Relaxed structures from a DFT study of ZnEt2 adsorbed on Ge(100)-(2×1), with one Cl on each dimer atom

They can include metastable forms and reference structures, such as a clean host or a free molecule. Learned potentials proposed many of the starting structures, and made any amorphous part.

A slab (C4Cl8Ge56H26Zn), relaxed in r2SCAN+rVV10 with the first 32 atoms held:
95
Lattice="11.3135 0 0 0 11.3135 0 0 0 35" pbc="T T F"
H 3.676 0.848 5.005
H 9.331 0.846 5
H 4.809 1.98 5.005
H 10.467 1.982 5
H 0.846 3.675 5
H 6.505 3.676 5.005
H 1.982 4.811 5
H 7.637 4.809 5.005
H 3.675 6.503 5
H 9.333 6.505 5.005
H 4.811 7.639 5
H 10.465 7.637 5.005
H 0.848 9.333 5.005
H 6.503 9.331 5
H 1.98 10.465 5.005
H 7.639 10.467 5
Ge 2.828 0 5.937
Ge 8.485 0 5.937
Ge 0 2.828 5.937
Ge 5.657 2.828 5.937
Ge 2.828 5.657 5.937
Ge 8.485 5.657 5.937
Ge 0 8.485 5.937
Ge 5.657 8.485 5.937
Ge 1.414 1.414 7.351
Ge 7.071 1.414 7.351
Ge 4.243 4.243 7.351
Ge 9.899 4.243 7.351
Ge 1.414 7.071 7.351
Ge 7.071 7.071 7.351
Ge 4.243 9.899 7.351
Ge 9.899 9.899 7.351
Ge 11.294 0.019 8.757
Ge 2.809 2.848 8.757
Ge 8.504 2.809 8.757
Ge 0.019 5.638 8.758
Ge 5.638 5.676 8.757
Ge 2.848 8.466 8.757
Ge 8.466 8.504 8.758
Ge 5.676 11.294 8.758
Ge 4.242 1.414 10.093
Ge 7.071 4.243 10.093
Ge 9.899 7.071 10.095
Ge 1.414 9.899 10.093
Ge 9.899 1.414 10.241
Ge 1.415 4.243 10.242
Ge 4.242 7.071 10.242
Ge 7.07 9.898 10.242
Ge 5.657 2.829 11.466
Ge 8.486 5.656 11.469
Ge 0 8.486 11.469
Ge 2.828 11.312 11.466
Ge 0 2.829 11.694
Ge 2.828 5.658 11.697
Ge 5.657 8.484 11.697
Ge 8.485 11.312 11.694
Ge 1.477 1.353 13.005
Ge 7.008 1.475 13.005
Ge 4.304 4.178 13.008
Ge 9.839 4.306 13.01
Ge 7.136 7.009 13.011
Ge 1.349 7.132 13.011
Ge 9.96 9.836 13.01
Ge 4.181 9.963 13.009
Ge 5.135 0.524 14.259
Ge 3.35 2.303 14.259
Ge 7.967 3.345 14.259
Ge 6.184 5.127 14.255
Ge 10.791 6.178 14.267
Ge 9.008 7.963 14.267
Ge 2.301 9.014 14.255
Ge 0.518 10.796 14.259
Cl 5.645 0.015 16.282
Cl 2.841 2.813 16.282
Cl 8.48 2.83 16.282
Cl 5.667 5.629 16.291
Cl 0.015 5.663 16.284
Cl 2.816 8.513 16.293
Cl 8.471 8.478 16.284
Cl 0.004 11.311 16.282
H 2.644 5.459 17.682
H 5.832 8.67 17.674
C 2.923 5.65 18.724
Zn 4.241 7.064 18.706
C 5.559 8.479 18.717
H 4.271 3.937 18.901
H 4.21 10.191 18.901
H 2.014 6.023 19.211
H 6.47 8.106 19.2
H 2.614 3.575 19.362
C 3.387 4.351 19.391
C 5.098 9.778 19.387
H 5.87 10.554 19.354
H 3.645 4.502 20.442
H 4.845 9.626 20.439

A slab (C4Cl8Ge56H26Zn), relaxed in r2SCAN+rVV10 with the first 32 atoms held:
95
Lattice="11.3135 0 0 0 11.3135 0 0 0 35" pbc="T T F"
H 3.676 0.848 5.005
H 9.331 0.846 5
H 4.809 1.98 5.005
H 10.467 1.982 5
H 0.846 3.675 5
H 6.505 3.676 5.005
H 1.982 4.811 5
H 7.637 4.809 5.005
H 3.675 6.503 5
H 9.333 6.505 5.005
H 4.811 7.639 5
H 10.465 7.637 5.005
H 0.848 9.333 5.005
H 6.503 9.331 5
H 1.98 10.465 5.005
H 7.639 10.467 5
Ge 2.828 0 5.937
Ge 8.485 0 5.937
Ge 0 2.828 5.937
Ge 5.657 2.828 5.937
Ge 2.828 5.657 5.937
Ge 8.485 5.657 5.937
Ge 0 8.485 5.937
Ge 5.657 8.485 5.937
Ge 1.414 1.414 7.351
Ge 7.071 1.414 7.351
Ge 4.243 4.243 7.351
Ge 9.899 4.243 7.351
Ge 1.414 7.071 7.351
Ge 7.071 7.071 7.351
Ge 4.243 9.899 7.351
Ge 9.899 9.899 7.351
Ge 11.294 0.019 8.757
Ge 2.81 2.847 8.757
Ge 8.504 2.809 8.757
Ge 0.02 5.637 8.757
Ge 5.637 5.676 8.757
Ge 2.848 8.465 8.757
Ge 8.466 8.505 8.757
Ge 5.676 11.294 8.758
Ge 4.243 1.414 10.095
Ge 7.07 4.242 10.093
Ge 9.901 7.072 10.091
Ge 1.414 9.898 10.093
Ge 9.899 1.413 10.242
Ge 1.416 4.242 10.242
Ge 4.242 7.07 10.243
Ge 7.071 9.899 10.243
Ge 5.657 2.828 11.47
Ge 8.486 5.658 11.462
Ge 0 8.485 11.468
Ge 2.829 11.311 11.467
Ge 8.486 -0.001 11.697
Ge 0.001 2.828 11.694
Ge 2.829 5.657 11.699
Ge 5.656 8.485 11.696
Ge 1.476 1.349 13.007
Ge 7.009 1.476 13.011
Ge 4.306 4.18 13.014
Ge 9.838 4.308 13.001
Ge 7.137 7.008 13.005
Ge 1.351 7.135 13.01
Ge 9.963 9.836 13.01
Ge 4.178 9.96 13.01
Ge 5.137 0.516 14.265
Ge 3.353 2.299 14.258
Ge 7.974 3.347 14.26
Ge 6.189 5.131 14.258
Ge 10.791 6.177 14.261
Ge 9.009 7.961 14.262
Ge 2.306 9.005 14.266
Ge 0.523 10.79 14.264
Cl 0.005 0.001 16.284
Cl 2.804 2.828 16.278
Cl 8.522 2.831 16.271
Cl 5.668 5.689 16.278
Cl 11.305 5.654 16.279
Cl 2.815 8.472 16.285
Cl 8.486 8.478 16.282
Cl 5.651 11.303 16.283
H 2.695 5.772 17.673
H 5.969 2.567 17.846
H 1.182 4.032 18.732
Zn 4.317 4.198 18.744
C 2.845 5.455 18.711
H 7.426 4.404 18.831
C 5.789 2.954 18.855
C 1.535 4.906 19.286
H 0.73 5.649 19.258
H 3.144 6.357 19.257
H 7.899 2.824 19.438
C 7.081 3.552 19.422
H 5.483 2.087 19.451
H 1.645 4.597 20.328
H 6.949 3.906 20.447

A slab (C4Cl8Ge56H26Zn), relaxed in r2SCAN+rVV10 with the first 32 atoms held:
95
Lattice="11.3135 0 0 0 11.3135 0 0 0 35" pbc="T T F"
H 3.676 0.848 5.005
H 9.331 0.846 5
H 4.809 1.98 5.005
H 10.467 1.982 5
H 0.846 3.675 5
H 6.505 3.676 5.005
H 1.982 4.811 5
H 7.637 4.809 5.005
H 3.675 6.503 5
H 9.333 6.505 5.005
H 4.811 7.639 5
H 10.465 7.637 5.005
H 0.848 9.333 5.005
H 6.503 9.331 5
H 1.98 10.465 5.005
H 7.639 10.467 5
Ge 2.828 0 5.937
Ge 8.485 0 5.937
Ge 0 2.828 5.937
Ge 5.657 2.828 5.937
Ge 2.828 5.657 5.937
Ge 8.485 5.657 5.937
Ge 0 8.485 5.937
Ge 5.657 8.485 5.937
Ge 1.414 1.414 7.351
Ge 7.071 1.414 7.351
Ge 4.243 4.243 7.351
Ge 9.899 4.243 7.351
Ge 1.414 7.071 7.351
Ge 7.071 7.071 7.351
Ge 4.243 9.899 7.351
Ge 9.899 9.899 7.351
Ge 11.294 0.02 8.757
Ge 2.809 2.848 8.757
Ge 8.504 2.809 8.757
Ge 0.019 5.638 8.757
Ge 5.638 5.676 8.757
Ge 2.848 8.466 8.757
Ge 8.466 8.505 8.758
Ge 5.676 11.294 8.758
Ge 4.242 1.414 10.093
Ge 7.071 4.243 10.093
Ge 9.9 7.072 10.093
Ge 1.414 9.9 10.091
Ge 9.898 1.414 10.242
Ge 1.414 4.243 10.242
Ge 4.244 7.072 10.242
Ge 7.071 9.9 10.243
Ge 5.656 2.829 11.467
Ge 8.486 5.657 11.467
Ge 0 8.488 11.465
Ge 2.829 11.312 11.466
Ge 8.485 0 11.698
Ge -0.001 2.828 11.695
Ge 2.829 5.658 11.695
Ge 5.657 8.486 11.698
Ge 1.477 1.349 13.005
Ge 7.004 1.476 13.009
Ge 4.303 4.178 13.009
Ge 9.839 4.308 13.009
Ge 7.138 7.011 13.008
Ge 1.352 7.137 13.004
Ge 9.963 9.836 13.01
Ge 4.179 9.963 13.01
Ge 5.131 0.524 14.267
Ge 3.345 2.307 14.262
Ge 7.963 3.351 14.258
Ge 6.18 5.137 14.257
Ge 10.798 6.179 14.261
Ge 9.011 7.963 14.266
Ge 2.306 9.007 14.263
Ge 0.523 10.792 14.263
Cl 0.002 0.004 16.282
Cl 2.807 2.838 16.271
Cl 8.493 2.816 16.28
Cl 0.023 5.649 16.27
Cl 5.65 5.676 16.279
Cl 2.826 8.482 16.282
Cl 8.488 8.489 16.283
Cl 5.654 11.312 16.284
H 5.397 2.682 17.851
H 8.755 5.831 17.855
H 10.184 3.91 18.703
H 3.963 4.598 18.702
Zn 7.075 4.256 18.82
C 5.537 3.085 18.86
C 8.613 5.426 18.863
H 3.396 3.06 19.337
C 4.243 3.754 19.338
C 9.905 4.753 19.341
H 10.754 5.446 19.343
H 5.764 2.219 19.492
H 8.386 6.291 19.497
H 4.337 4.141 20.356
H 9.809 4.365 20.358

A slab (C4Cl8Ge56H26Zn), relaxed in r2SCAN+rVV10 with the first 32 atoms held:
95
Lattice="11.3135 0 0 0 11.3135 0 0 0 35" pbc="T T F"
H 3.676 0.848 5.005
H 9.331 0.846 5
H 4.809 1.98 5.005
H 10.467 1.982 5
H 0.846 3.675 5
H 6.505 3.676 5.005
H 1.982 4.811 5
H 7.637 4.809 5.005
H 3.675 6.503 5
H 9.333 6.505 5.005
H 4.811 7.639 5
H 10.465 7.637 5.005
H 0.848 9.333 5.005
H 6.503 9.331 5
H 1.98 10.465 5.005
H 7.639 10.467 5
Ge 2.828 0 5.937
Ge 8.485 0 5.937
Ge 0 2.828 5.937
Ge 5.657 2.828 5.937
Ge 2.828 5.657 5.937
Ge 8.485 5.657 5.937
Ge 0 8.485 5.937
Ge 5.657 8.485 5.937
Ge 1.414 1.414 7.351
Ge 7.071 1.414 7.351
Ge 4.243 4.243 7.351
Ge 9.899 4.243 7.351
Ge 1.414 7.071 7.351
Ge 7.071 7.071 7.351
Ge 4.243 9.899 7.351
Ge 9.899 9.899 7.351
Ge 11.294 0.019 8.757
Ge 2.809 2.848 8.758
Ge 8.504 2.809 8.757
Ge 0.019 5.637 8.757
Ge 5.638 5.676 8.758
Ge 2.848 8.465 8.757
Ge 8.466 8.504 8.758
Ge 5.676 11.294 8.758
Ge 4.243 1.414 10.093
Ge 7.072 4.242 10.094
Ge 9.9 7.07 10.094
Ge 1.415 9.899 10.091
Ge 9.899 1.415 10.242
Ge 1.413 4.242 10.243
Ge 4.244 7.071 10.242
Ge 7.071 9.9 10.243
Ge 5.658 2.828 11.467
Ge 8.486 5.655 11.469
Ge 0.001 8.486 11.465
Ge 2.828 11.312 11.465
Ge 8.486 0.001 11.698
Ge -0.001 2.828 11.698
Ge 2.829 5.657 11.696
Ge 5.657 8.485 11.697
Ge 1.478 1.349 13.005
Ge 7.006 1.476 13.012
Ge 4.303 4.176 13.008
Ge 9.838 4.307 13.014
Ge 7.138 7.01 13.009
Ge 1.352 7.136 13.006
Ge 9.964 9.836 13.008
Ge 4.179 9.962 13.008
Ge 5.133 0.519 14.266
Ge 3.347 2.304 14.263
Ge 7.96 3.352 14.265
Ge 6.175 5.138 14.258
Ge 10.797 6.18 14.264
Ge 9.011 7.964 14.265
Ge 2.307 9.008 14.263
Ge 0.523 10.791 14.262
Cl 0 0.001 16.281
Cl 2.809 2.834 16.273
Cl 8.49 2.817 16.288
Cl 0.026 5.657 16.276
Cl 5.623 5.69 16.272
Cl 2.825 8.486 16.283
Cl 8.488 8.49 16.28
Cl 5.657 11.291 16.278
H 5.424 2.609 17.802
H 8.701 5.786 17.77
C 5.581 2.963 18.827
Zn 7.008 4.267 18.784
H 3.891 4.353 18.832
C 8.385 5.623 18.806
H 7.091 7.383 18.916
H 9.27 5.234 19.323
H 5.909 2.085 19.394
H 3.471 2.737 19.385
C 4.262 3.495 19.399
C 7.953 6.953 19.433
H 8.751 7.703 19.4
H 4.371 3.822 20.435
H 7.668 6.836 20.481

A slab (C4Cl8Ge56H26Zn), relaxed in r2SCAN+rVV10 with the first 32 atoms held:
95
Lattice="11.3135 0 0 0 11.3135 0 0 0 35" pbc="T T F"
H 3.676 0.848 5.005
H 9.331 0.846 5
H 4.809 1.98 5.005
H 10.467 1.982 5
H 0.846 3.675 5
H 6.505 3.676 5.005
H 1.982 4.811 5
H 7.637 4.809 5.005
H 3.675 6.503 5
H 9.333 6.505 5.005
H 4.811 7.639 5
H 10.465 7.637 5.005
H 0.848 9.333 5.005
H 6.503 9.331 5
H 1.98 10.465 5.005
H 7.639 10.467 5
Ge 2.828 0 5.937
Ge 8.485 0 5.937
Ge 0 2.828 5.937
Ge 5.657 2.828 5.937
Ge 2.828 5.657 5.937
Ge 8.485 5.657 5.937
Ge 0 8.485 5.937
Ge 5.657 8.485 5.937
Ge 1.414 1.414 7.351
Ge 7.071 1.414 7.351
Ge 4.243 4.243 7.351
Ge 9.899 4.243 7.351
Ge 1.414 7.071 7.351
Ge 7.071 7.071 7.351
Ge 4.243 9.899 7.351
Ge 9.899 9.899 7.351
Ge 11.295 0.017 8.76
Ge 2.808 2.85 8.754
Ge 8.508 2.801 8.756
Ge 0.017 5.645 8.759
Ge 5.635 5.677 8.756
Ge 2.841 8.468 8.763
Ge 8.468 8.504 8.758
Ge 5.684 11.29 8.753
Ge 4.246 1.411 10.075
Ge 7.073 4.239 10.079
Ge 9.904 7.081 10.104
Ge 1.402 9.895 10.109
Ge 9.901 1.407 10.25
Ge 1.412 4.247 10.237
Ge 4.239 7.071 10.242
Ge 7.077 9.899 10.245
Ge 5.655 2.827 11.446
Ge 2.842 -0.001 11.452
Ge 8.489 5.645 11.45
Ge 11.295 8.5 11.51
Ge 0.004 2.834 11.691
Ge 2.817 5.661 11.697
Ge 5.663 8.477 11.689
Ge 8.498 11.299 11.713
Ge 1.493 1.354 12.984
Ge 7.006 1.477 12.984
Ge 4.301 4.171 12.988
Ge 9.846 4.317 13.005
Ge 7.169 7.016 12.982
Ge 1.341 7.131 13.029
Ge 4.185 9.958 12.996
Ge 9.928 9.817 13.092
Ge 5.147 0.514 14.248
Ge 7.963 3.348 14.232
Ge 6.185 5.138 14.206
Ge 3.363 2.3 14.259
Ge 10.742 6.222 14.262
Ge 2.313 9.01 14.26
Ge 0.545 10.811 14.252
Ge 8.938 7.968 14.373
Cl 5.607 5.668 16.238
C 8.316 8.181 16.231
H 7.276 8.513 16.174
Cl 5.717 11.255 16.248
Cl 0.232 0.184 16.276
Cl 8.463 2.805 16.26
Cl 2.884 2.871 16.28
Cl 11.23 5.668 16.303
Cl 2.85 8.519 16.284
H 8.314 7.152 16.609
H 9.124 10.129 16.726
H 10.202 8.79 17.135
C 9.157 9.103 17.093
H 8.766 9.115 18.114
H 8.552 5.115 18.214
H 6.464 3.705 18.568
Cl 5.66 8.496 18.775
Zn 6.838 6.763 18.892
C 7.945 5.216 19.119
C 7.156 3.93 19.38
H 7.829 3.073 19.476
H 8.64 5.418 19.938
H 6.574 3.989 20.302

A slab (C4Cl8Ge56H26Zn), relaxed in r2SCAN+rVV10 with the first 32 atoms held:
95
Lattice="11.3135 0 0 0 11.3135 0 0 0 35" pbc="T T F"
H 3.676 0.848 5.005
H 9.331 0.846 5
H 4.809 1.98 5.005
H 10.467 1.982 5
H 0.846 3.675 5
H 6.505 3.676 5.005
H 1.982 4.811 5
H 7.637 4.809 5.005
H 3.675 6.503 5
H 9.333 6.505 5.005
H 4.811 7.639 5
H 10.465 7.637 5.005
H 0.848 9.333 5.005
H 6.503 9.331 5
H 1.98 10.465 5.005
H 7.639 10.467 5
Ge 2.828 0 5.937
Ge 8.485 0 5.937
Ge 0 2.828 5.937
Ge 5.657 2.828 5.937
Ge 2.828 5.657 5.937
Ge 8.485 5.657 5.937
Ge 0 8.485 5.937
Ge 5.657 8.485 5.937
Ge 1.414 1.414 7.351
Ge 7.071 1.414 7.351
Ge 4.243 4.243 7.351
Ge 9.899 4.243 7.351
Ge 1.414 7.071 7.351
Ge 7.071 7.071 7.351
Ge 4.243 9.899 7.351
Ge 9.899 9.899 7.351
Ge 11.294 0.019 8.757
Ge 2.809 2.85 8.756
Ge 8.503 2.812 8.754
Ge 0.02 5.641 8.757
Ge 5.637 5.678 8.76
Ge 2.848 8.466 8.759
Ge 8.466 8.503 8.758
Ge 5.674 11.291 8.756
Ge 4.244 1.415 10.089
Ge 7.072 4.243 10.094
Ge 9.898 7.069 10.095
Ge 1.414 9.9 10.097
Ge 9.898 1.417 10.235
Ge 1.427 4.259 10.24
Ge 4.24 7.073 10.248
Ge 7.056 9.885 10.24
Ge 2.832 0.003 11.465
Ge 5.653 2.831 11.461
Ge 8.481 5.662 11.471
Ge 0.001 8.481 11.472
Ge 0.005 2.846 11.671
Ge 2.844 5.659 11.718
Ge 5.654 8.47 11.719
Ge 8.467 11.31 11.668
Ge 1.48 1.383 12.981
Ge 7.009 1.471 12.986
Ge 4.357 4.202 13.024
Ge 9.841 4.301 12.994
Ge 7.101 6.953 13.037
Ge 1.36 7.147 13.036
Ge 9.935 9.841 12.982
Ge 4.172 9.964 13.024
Ge 3.358 2.329 14.237
Ge 7.968 3.34 14.224
Ge 10.78 6.186 14.25
Ge 8.985 7.958 14.23
Ge 0.468 10.852 14.207
Ge 5.134 0.534 14.252
Ge 2.245 9.084 14.265
Ge 6.203 5.095 14.369
H 3.82 6.185 16.03
H 5.08 7.428 16.061
Cl 11.237 0.08 16.219
Cl 8.524 2.788 16.234
Cl 5.657 0.015 16.278
Cl 2.849 2.871 16.268
C 5.835 5.405 16.265
Cl 11.301 5.69 16.3
Cl 8.442 8.463 16.277
Cl 2.555 8.817 16.381
C 4.777 6.466 16.479
H 5.54 4.433 16.668
H 6.791 5.67 16.724
H 4.599 6.622 17.546
H 0.019 8.831 17.875
Zn 9.82 7.073 18.723
H 1.615 7.076 18.794
Cl 8.334 5.591 18.878
C 11.193 8.402 18.871
C 1.205 7.871 19.422
H 1.957 8.664 19.473
H 10.81 9.209 19.503
H 1.095 7.465 20.43

A slab (C4Cl8Ge56H26Zn), relaxed in r2SCAN+rVV10 with the first 32 atoms held:
95
Lattice="11.3135 0 0 0 11.3135 0 0 0 35" pbc="T T F"
H 3.676 0.848 5.005
H 9.331 0.846 5
H 4.809 1.98 5.005
H 10.467 1.982 5
H 0.846 3.675 5
H 6.505 3.676 5.005
H 1.982 4.811 5
H 7.637 4.809 5.005
H 3.675 6.503 5
H 9.333 6.505 5.005
H 4.811 7.639 5
H 10.465 7.637 5.005
H 0.848 9.333 5.005
H 6.503 9.331 5
H 1.98 10.465 5.005
H 7.639 10.467 5
Ge 2.828 0 5.937
Ge 8.485 0 5.937
Ge 0 2.828 5.937
Ge 5.657 2.828 5.937
Ge 2.828 5.657 5.937
Ge 8.485 5.657 5.937
Ge 0 8.485 5.937
Ge 5.657 8.485 5.937
Ge 1.414 1.414 7.351
Ge 7.071 1.414 7.351
Ge 4.243 4.243 7.351
Ge 9.899 4.243 7.351
Ge 1.414 7.071 7.351
Ge 7.071 7.071 7.351
Ge 4.243 9.899 7.351
Ge 9.899 9.899 7.351
Ge 11.295 0.014 8.761
Ge 8.513 2.799 8.757
Ge 2.807 2.855 8.757
Ge 0.022 5.634 8.754
Ge 5.631 5.678 8.755
Ge 2.844 8.471 8.763
Ge 8.468 8.505 8.758
Ge 5.676 11.295 8.756
Ge 4.243 1.421 10.084
Ge 7.069 4.235 10.069
Ge 9.906 7.067 10.087
Ge 1.414 9.905 10.111
Ge 1.41 4.247 10.249
Ge 4.235 7.072 10.248
Ge 7.072 9.901 10.242
Ge 9.908 1.404 10.255
Ge 5.671 2.824 11.45
Ge 8.474 5.651 11.432
Ge 2.821 0.035 11.471
Ge 0.005 8.467 11.48
Ge 0.012 2.821 11.708
Ge 2.828 5.655 11.712
Ge 5.651 8.493 11.691
Ge 8.491 11.297 11.711
Ge 7.003 1.465 13.007
Ge 4.291 4.136 12.984
Ge 9.819 4.306 12.97
Ge 7.138 7.002 12.974
Ge 9.969 9.798 13.024
Ge 4.169 9.985 12.986
Ge 1.512 1.385 13.054
Ge 1.349 7.136 13.053
Ge 5.093 0.56 14.24
Ge 7.944 3.362 14.234
Ge 6.16 5.132 14.203
Ge 10.775 6.139 14.272
Ge 8.958 7.952 14.308
Ge 2.316 9.043 14.278
Ge 0.48 10.84 14.277
Ge 3.35 2.355 14.367
Cl 10.909 0.333 16.074
Cl 0.197 5.076 16.067
Cl 3.36 8.413 16.11
Cl 8.032 8.575 16.147
C 3.242 2.958 16.24
H 2.879 3.987 16.195
Cl 5.638 0.094 16.288
Cl 8.382 2.942 16.305
Cl 5.681 5.616 16.262
H 4.294 2.998 16.541
Cl 0.015 8.409 16.833
H 1.357 2.164 16.95
H 2.714 1.055 17.158
C 2.418 2.106 17.185
Zn 1.478 7.064 17.642
H 3.071 5.22 18.083
H 2.554 2.459 18.211
H 4.422 7.291 18.637
C 2.661 6.002 18.73
C 3.794 6.796 19.38
H 2.058 5.492 19.487
H 4.447 6.146 19.97
H 3.417 7.57 20.052
